Relaxed point defects in In2SnS (I-42d)

Each is one defect in a periodic cell, named by the atoms that it adds and removes. Nearby atoms may have rearranged, and its site needn't be the most stable one. Unless it was free, the lattice is the bulk crystal's, which may come from another functional.

One interstitial Si atom (In24S12SiSn12, charge +2), loosely relaxed in r2SCAN+rVV10:
49
Lattice="3.0988 -9.2963 -6.3636 3.0988 9.2963 -6.3636 9.2963 -3.0988 6.3636" pbc="T T T"
Sn 6.034 -3.192 -9.581
In 7.679 -1.304 -8.403
In 4.477 1.479 -8.157
In 4.535 -4.739 -7.822
S 6.756 0.608 -6.876
S 6.213 -6.169 -6.369
S 6.174 6.156 -6.369
Sn 3.114 9.272 -6.359
Sn 8.995 -2.839 -6.295
Sn 3.176 -2.917 -6.236
Si 7.286 -0.861 -5.306
In 11.052 -1.537 -4.923
In 4.621 4.684 -4.89
In 4.763 -7.7 -4.839
In 13.767 -4.646 -4.836
In 7.677 -4.751 -4.684
In 4.974 -1.689 -4.501
In 7.863 2.083 -4.5
S 6.293 -9.236 -3.35
Sn 3.018 -6.209 -3.307
S 12.26 -3.145 -3.282
Sn 9.199 -0.211 -3.319
Sn 3.058 -0.162 -3.188
S 12.249 3.063 -3.185
Sn 9.381 -6.261 -3.129
S 5.996 3.18 -3.141
Sn 9.205 6.276 -3.134
S 6.165 -3.408 -2.969
In 10.92 -10.756 -1.615
In 7.81 -7.96 -1.613
In 1.446 -1.764 -1.59
In 7.671 -1.804 -1.582
In 4.509 1.572 -1.59
In 10.589 1.678 -1.625
In 7.492 4.72 -1.594
In 4.492 -4.782 -1.474
In 10.823 -4.537 -1.52
Sn 6.251 0.034 -0.097
Sn 12.265 -0.008 -0.104
S 9.113 3.212 -0.064
S 9.407 -9.277 -0.011
Sn 6.43 -6.145 -0.048
S 9.3 -3.061 0.033
In 4.6 -1.552 1.446
In 10.726 -7.607 1.578
In 10.792 -1.574 1.622
In 7.871 1.513 1.575
In 7.84 -4.527 1.66
S 9.34 -0.004 3.177

One interstitial Si atom (In24S12SiSn12, charge +4), relaxed in r2SCAN+rVV10:
49
Lattice="3.0988 -9.2963 -6.3636 3.0988 9.2963 -6.3636 9.2963 -3.0988 6.3636" pbc="T T T"
Sn 6.361 -3.163 -9.638
In 4.56 -4.615 -8.019
In 7.668 -1.304 -7.882
In 4.644 1.593 -7.884
In 4.194 6.942 -7.563
S 6.222 -5.964 -6.438
Sn 9.264 -3.119 -6.409
S 5.953 -0.004 -6.266
Sn 9.32 2.953 -6.345
In 11.072 -1.633 -4.897
In 7.612 1.399 -4.814
In 5.05 -7.562 -4.665
In 7.597 -4.53 -4.715
In 5.055 4.481 -4.71
In 14.531 -3.761 -4.579
In 4.495 -1.663 -4.583
Sn 9.111 -0.423 -3.373
S 12.281 2.865 -3.314
S 6.243 -9.301 -3.163
Sn 3.11 -6.196 -3.231
Sn 9.281 -6.146 -3.215
Sn 9.318 6.056 -3.18
S 6.093 -3.095 -3.118
S 12.439 -2.974 -3.108
S 6.16 2.815 -3.139
Sn 2.633 -0.206 -2.805
In 10.606 1.368 -1.949
In 10.845 -10.773 -1.705
In 10.736 -4.387 -1.668
In 7.593 4.473 -1.724
In 7.829 -7.896 -1.597
In 4.718 -4.66 -1.559
In 7.625 -1.71 -1.459
In 4.452 1.56 -1.458
Sn 0.748 0.479 -0.483
S 9.389 -9.37 -0.054
Sn 12.263 -6.069 -0.102
S 9.646 3.11 -0.059
S 3.246 -3.196 0.047
S 9.26 -3.072 0.045
Sn 6.236 0.112 0.068
Sn 12.269 0.076 0.154
Si 11.732 2.704 0.536
In 10.786 -7.788 1.473
In 7.857 -4.704 1.527
In 7.96 1.753 1.538
In 10.644 -1.591 1.743
In 4.641 -1.538 1.654
S 9.229 0.114 3.141

One interstitial Si atom (In24S12SiSn12), loosely relaxed in r2SCAN+rVV10:
49
Lattice="3.0988 -9.2963 -6.3636 3.0988 9.2963 -6.3636 9.2963 -3.0988 6.3636" pbc="T T T"
Sn 6.048 -3.197 -9.713
In 7.826 -1.514 -8.471
In 4.586 1.393 -8.167
In 4.601 -4.685 -7.885
S 6.86 0.404 -7.094
S 6.192 6.148 -6.405
S 6.18 -6.152 -6.329
Sn 3.243 -2.884 -6.255
Sn 8.997 -2.827 -6.281
Sn 9.265 2.935 -6.078
Si 7.212 -0.577 -5.154
In 11.123 -1.568 -4.968
In 4.579 4.665 -5.009
In 13.76 -4.646 -4.854
In 4.737 -7.746 -4.835
In 7.646 -4.676 -4.677
In 4.953 -1.578 -4.456
In 7.248 1.937 -4.385
S 6.32 -9.279 -3.42
Sn 9.303 -0.163 -3.438
Sn 3.078 -6.198 -3.268
S 12.299 -3.174 -3.298
S 12.351 3.061 -3.207
Sn 9.213 6.181 -3.154
Sn 9.278 -6.256 -3.09
Sn 3.057 -0.068 -3.126
S 6.163 -3.341 -2.914
S 5.883 3.477 -2.941
In 10.891 -10.754 -1.701
In 10.641 1.661 -1.713
In 1.473 -1.721 -1.58
In 7.789 -1.735 -1.639
In 4.542 1.688 -1.561
In 7.657 -7.888 -1.512
In 10.83 -4.564 -1.537
In 4.624 -4.818 -1.431
In 7.592 4.778 -1.374
Sn 12.274 -0.109 -0.204
S 9.438 -9.255 -0.055
Sn 6.268 0.036 -0.147
S 9.28 -3.104 0.036
S 9.189 3.127 -0.043
Sn 12.359 6.19 -0.03
In 4.663 -1.577 1.427
In 10.821 -7.626 1.542
In 7.825 -4.616 1.627
In 10.772 -1.57 1.616
In 7.806 1.543 1.599
S 9.327 0.035 3.168

One interstitial Si atom (In24S12SiSn12, charge +1, atomic moments summing to 0.5 μB), relaxed in r2SCAN+rVV10:
49
Lattice="3.0988 -9.2963 -6.3636 3.0988 9.2963 -6.3636 9.2963 -3.0988 6.3636" pbc="T T T"
Sn 6.008 -3.188 -9.634
In 7.71 -1.378 -8.441
In 4.508 1.438 -8.141
In 4.555 -4.724 -7.834
S 6.808 0.538 -6.907
S 6.205 -6.179 -6.376
Sn 15.475 -3.113 -6.353
S 6.181 6.166 -6.373
Sn 8.981 -2.84 -6.338
Sn 3.212 -2.896 -6.233
Si 7.319 -0.836 -5.254
In 11.021 -1.521 -4.942
In 4.611 4.69 -4.912
In 4.755 -7.71 -4.842
In 13.738 -4.636 -4.828
In 7.659 -4.716 -4.71
In 4.989 -1.615 -4.491
In 7.732 1.998 -4.493
S 6.294 -9.245 -3.374
Sn 3.029 -6.218 -3.284
S 12.249 -3.14 -3.285
Sn 9.207 -0.181 -3.297
Sn 3.042 -0.135 -3.185
S 12.297 3.068 -3.189
Sn 9.345 -6.244 -3.138
S 5.97 3.232 -3.125
Sn 9.195 6.221 -3.124
S 6.153 -3.389 -2.956
In 10.633 1.674 -1.654
In 10.888 -10.758 -1.634
In 7.766 -7.925 -1.6
In 7.681 -1.797 -1.58
In 1.455 -1.73 -1.573
In 4.528 1.585 -1.609
In 4.52 -4.783 -1.462
In 10.828 -4.551 -1.529
In 7.509 4.693 -1.515
Sn 6.253 0.039 -0.097
Sn 12.285 -0.024 -0.131
S 9.158 3.166 -0.067
S 9.409 -9.251 -0.027
Sn 6.368 -6.184 0.041
S 9.304 -3.071 0.033
In 4.629 -1.558 1.461
In 10.767 -7.613 1.569
In 10.79 -1.551 1.618
In 7.864 1.528 1.583
In 7.851 -4.542 1.662
S 9.328 0.007 3.186

One interstitial Si atom (In24S12SiSn12, charge +3, atomic moments summing to 0.5 μB), relaxed in r2SCAN+rVV10:
49
Lattice="3.0988 -9.2963 -6.3636 3.0988 9.2963 -6.3636 9.2963 -3.0988 6.3636" pbc="T T T"
Sn 6.339 -3.198 -9.632
In 4.586 -4.662 -7.991
In 7.682 -1.318 -7.93
In 4.645 1.632 -7.864
In 4.132 6.949 -7.507
S 6.255 -5.999 -6.424
Sn 9.268 -3.127 -6.43
Sn 9.312 2.997 -6.392
S 5.997 0.015 -6.301
S 6.327 6.116 -6.311
In 11.044 -1.624 -4.896
In 7.645 1.43 -4.836
In 4.999 -7.559 -4.733
In 7.625 -4.542 -4.718
In 5.07 4.492 -4.703
In 4.533 -1.587 -4.607
In 14.506 -3.721 -4.469
Sn 9.101 -0.398 -3.365
Sn 3.092 -6.182 -3.252
S 12.26 2.903 -3.312
S 6.222 -9.275 -3.188
Sn 9.317 -6.147 -3.222
S 6.104 -3.092 -3.151
Sn 9.337 6.119 -3.178
S 6.21 2.842 -3.144
S 12.378 -2.924 -3.034
Sn 2.674 -0.261 -2.811
In 10.653 1.341 -1.946
In 10.873 -10.747 -1.669
In 7.663 4.491 -1.714
In 7.82 -7.873 -1.626
In 4.682 -4.628 -1.598
In 10.758 -4.423 -1.626
In 7.612 -1.714 -1.464
In 4.459 1.548 -1.548
Sn 0.671 0.365 -0.449
S 9.364 -9.348 -0.057
Sn 12.32 -6.087 -0.073
S 9.616 3.041 -0.058
S 9.252 -3.085 0.034
Sn 6.207 0.113 0.044
Sn 12.256 0.059 0.2
Si 11.712 2.655 0.555
In 10.76 -7.759 1.476
In 7.824 -4.693 1.527
In 7.951 1.692 1.536
In 4.628 -1.524 1.644
In 10.673 -1.657 1.761
S 9.259 0.086 3.144
